Relaxed structures: Ti3AsSe3

Films of Ti3AsSe3 were cut with (0001), (10-10) or (11-20) faces. Each has the bulk's composition, and bare surfaces. Indices refer to the conventional cell of the ordered crystal (P63/m). The in-plane lattice was held at the bulk's, and all atoms relaxed.

Ti3AsSe3 (P63/m), relaxed in PBEsol:
{"group": "P6_3/m", "cell": {"a": 9.823, "c": 3.507}, "sites": [["As", "2c", "1/3", "2/3", 0.25], ["Se", "6h", 0.0524, 0.3535, 0.75], ["Ti", "6h", 0.1327, 0.6429, 0.75]]}

The (0001) surface of Ti3AsSe3 (P63/m), 8.8 Å film, relaxed in r2SCAN:
35
Lattice="9.9251 0 0 -4.9625 8.5954 0 0 0 20.0144" pbc="T T F"
Se -1.454 3.543 6.005
Se 2.621 5.565 6.005
Se -1.167 8.083 6.005
As 4.963 2.865 6.36
Ti 0.854 4.079 6.846
Ti -1.857 5.816 6.846
Ti 1.003 7.296 6.846
Ti 4.362 1.173 8.096
Ti 6.728 3.191 8.096
Ti 3.798 4.231 8.096
Se 6.88 0.485 8.231
Se 1.943 2.395 8.231
Se 6.065 5.715 8.231
As 0 5.73 8.406
As 4.963 2.865 10.007
Se -1.412 3.111 10.007
Ti 1.088 4.046 10.007
Ti -2.002 5.63 10.007
Se 2.974 5.817 10.007
Ti 0.914 7.515 10.007
Se -1.562 8.263 10.007
As 0 5.73 11.609
Se 6.88 0.485 11.783
Se 1.943 2.395 11.783
Se 6.065 5.715 11.783
Ti 4.362 1.173 11.918
Ti 6.728 3.191 11.918
Ti 3.798 4.231 11.918
Ti 0.854 4.079 13.169
Ti -1.857 5.816 13.169
Ti 1.003 7.296 13.169
As 4.963 2.865 13.655
Se -1.454 3.543 14.009
Se 2.621 5.565 14.009
Se -1.167 8.083 14.009

The (0001) surface of Ti3AsSe3 (P63/m), 8.8 Å film, relaxed in PBEsol:
35
Lattice="9.8232 0 0 -4.9116 8.5071 0 0 0 20.0144" pbc="T T F"
Se -1.441 3.458 6.081
Se 2.637 5.53 6.081
Se -1.196 8.026 6.081
As 4.912 2.836 6.407
Ti 0.866 4.04 6.871
Ti -1.846 5.737 6.871
Ti 0.98 7.237 6.871
Ti 4.312 1.131 8.143
Ti 6.688 3.168 8.143
Ti 3.735 4.208 8.143
Se 6.808 0.5 8.266
Se 1.941 2.361 8.266
Se 5.986 5.646 8.266
As 0 5.671 8.429
As 4.912 2.836 10.007
Se -1.357 3.046 10.007
Ti 1.111 4.02 10.007
Ti -1.985 5.535 10.007
Se 2.952 5.809 10.007
Ti 0.875 7.459 10.007
Se -1.596 8.159 10.007
As 0 5.671 11.585
Se 6.808 0.5 11.748
Se 1.941 2.361 11.748
Se 5.986 5.646 11.748
Ti 4.312 1.131 11.871
Ti 6.688 3.168 11.871
Ti 3.735 4.208 11.871
Ti 0.866 4.04 13.143
Ti -1.846 5.737 13.143
Ti 0.98 7.237 13.143
As 4.912 2.836 13.607
Se -1.441 3.458 13.933
Se 2.637 5.53 13.933
Se -1.196 8.026 13.933

The (10-10) surface of Ti3AsSe3 (P63/m), 8.5 Å film, relaxed in r2SCAN:
14
Lattice="9.9251 0 0 0 3.5792 0 0 0 20.6161" pbc="T T F"
Se 6.491 0.895 6.407
Ti 4.352 0.895 7.49
Se 2.027 0.895 8.547
Ti 6.872 0.895 8.838
As 4.985 2.684 9.032
Se 8.652 2.684 9.111
Ti 1.156 2.684 10.154
Ti 3.807 0.895 10.462
Se 6.235 0.895 11.506
As 9.902 0.895 11.584
Ti 8.015 2.684 11.778
Se 2.935 2.684 12.069
Ti 0.61 2.684 13.127
Se 8.397 2.684 14.209

The (10-10) surface of Ti3AsSe3 (P63/m), 8.5 Å film, relaxed in PBEsol:
14
Lattice="9.8232 0 0 0 3.5071 0 0 0 20.6161" pbc="T T F"
Se 6.478 0.877 6.479
Ti 4.315 0.877 7.444
Se 2.022 0.877 8.527
Ti 6.803 0.877 8.933
As 4.917 2.63 9.039
Se 8.61 2.63 9.112
Ti 1.174 2.63 10.157
Ti 3.737 0.877 10.459
Se 6.125 0.877 11.504
As 9.818 0.877 11.578
Ti 7.931 2.63 11.683
Se 2.89 2.63 12.089
Ti 0.597 2.63 13.172
Se 8.256 2.63 14.137

The (11-20) surface of Ti3AsSe3 (P63/m), 9.8 Å film, relaxed in r2SCAN:
28
Lattice="3.5792 0 0 0 17.1907 0 0 0 21.8983" pbc="T T F"
Se 2.684 5.966 6.482
Se 2.684 16.821 6.711
Ti 2.684 14.246 6.943
Se 2.684 11.844 7.064
Ti 0.895 4.768 7.583
Ti 0.895 1.129 7.799
As 2.684 2.918 8.216
As 0.895 14.396 8.597
Ti 2.684 16.11 9.245
Ti 2.684 12.661 9.377
Se 0.895 5.653 9.899
Se 0.895 0.477 10.194
Ti 0.895 3.094 10.184
Se 0.895 11.252 10.518
Se 2.684 14.534 11.38
Ti 2.684 5.501 11.715
Se 2.684 8.119 11.704
Se 2.684 2.942 11.999
Ti 0.895 13.125 12.521
Ti 0.895 9.676 12.653
As 2.684 11.39 13.301
As 0.895 5.678 13.683
Ti 2.684 7.466 14.099
Ti 2.684 3.828 14.316
Se 0.895 13.943 14.835
Ti 0.895 11.54 14.955
Se 0.895 8.966 15.188
Se 0.895 2.629 15.416

The (11-20) surface of Ti3AsSe3 (P63/m), 9.8 Å film, relaxed in PBEsol:
28
Lattice="3.5071 0 0 0 17.0142 0 0 0 21.8983" pbc="T T F"
Se 2.63 5.886 6.475
Se 2.63 16.592 6.728
Ti 2.63 14.03 6.928
Se 2.63 11.666 7.154
Ti 0.877 4.667 7.577
Ti 0.877 1.07 7.825
As 2.63 2.859 8.279
As 0.877 14.253 8.609
Ti 2.63 15.973 9.251
Ti 2.63 12.56 9.455
Se 0.877 5.615 9.85
Se 0.877 0.501 10.226
Ti 0.877 3.101 10.242
Se 0.877 11.097 10.536
Se 2.63 14.425 11.362
Ti 2.63 5.406 11.657
Se 2.63 8.006 11.672
Se 2.63 2.892 12.048
Ti 0.877 12.961 12.444
Ti 0.877 9.549 12.647
As 2.63 11.268 13.289
As 0.877 5.648 13.619
Ti 2.63 7.437 14.073
Ti 2.63 3.84 14.321
Se 0.877 13.856 14.745
Ti 0.877 11.491 14.971
Se 0.877 8.93 15.17
Se 0.877 2.622 15.423
